Monoclinic CaIrPtSiGe from first principles

CaIrPtSiGe was derived from CaIrPtSi2 (P4/nmm; itself a constructed crystal) by making a 2 + 2 superlattice of Si and Ge (100) planes (on the ordered crystal's own axes).

r2SCAN: meta-GGA DFT (our DFT code), gave the structure
HSE06: hybrid DFT (our DFT code), relaxed for itself
SevenNet-0: machine-learned potential, relaxed for itself

Computing times, on virtual CPUs of a shared AMD EPYC server
Method | k-points | One run
r2SCAN (our DFT code) | 8×4×3 | 3.2 min on 2 CPUs
r2SCAN (VASP) | 8×4×3 | not given
r2SCAN+SOC (our DFT code) | 8×4×3 | 5.2 min on 6 CPUs
HSE06 (our DFT code) | 8×4×3 | 3.7 min on 12 CPUs
HSE12s (our DFT code) | 8×4×3 | 3.3 min on 12 CPUs
SevenNet-0 | n/a | under 1 s on 1 CPU
One run is the wall time to compute the 20-atom cell from scratch, at fixed geometry with those k-points, plus any analysis of its bands, orbitals and charges, which differs between methods.

HSE06 tends to make a metal's bands too wide and its moments too large, so a GGA is often nearer to measurement. The density of states is a broadened average over interpolated bands, and can be 20% or more from the value at the Fermi level itself. The k-mesh alone can make changes of about 3% in the density of states, so its trend here is hardly resolved.

The crystal is monoclinic (P21/m). Its primitive cell in POSCAR format:
CaIrPtSiGe
1.0
-4.156 0 0
0 -0.0067 -8.3021
0 -10.2154 -0.0082
Ge Si Ca Ir Pt
4 4 4 4 4
Direct
0 0.0068 0.5096
0.5 0.7432 0.4904
0 0.752 0.8691
0.5 0.998 0.1309
0 0.4906 0.492
0.5 0.2594 0.508
0 0.2491 0.88
0.5 0.5009 0.12
0 0.748 0.2484
0 0.2493 0.244
0.5 0.002 0.7516
0.5 0.5007 0.756
0 0.0027 0.9991
0 0.4977 0.0004
0.5 0.7473 0.0009
0.5 0.2523 0.9996
0 0.736 0.6222
0 0.2624 0.6393
0.5 0.014 0.3778
0.5 0.4876 0.3607

Method | Formation energy (eV/atom) | Volume per atom (Å³) | Bulk modulus (GPa) | Density of states within 0.4 eV of E_F (states/eV per atom)
r2SCAN | −0.914 | 17.62 | n/a | 0.33
HSE06 | −0.946 | 17.57 | n/a | 0.27
SevenNet-0 | −0.855 | 18.05 | 123 | n/a

It has no band gap in r2SCAN. It has none in HSE06 or HSE12s either.

At 0 K, PBEsol in our DFT code finds no imaginary vibration at the zone centre.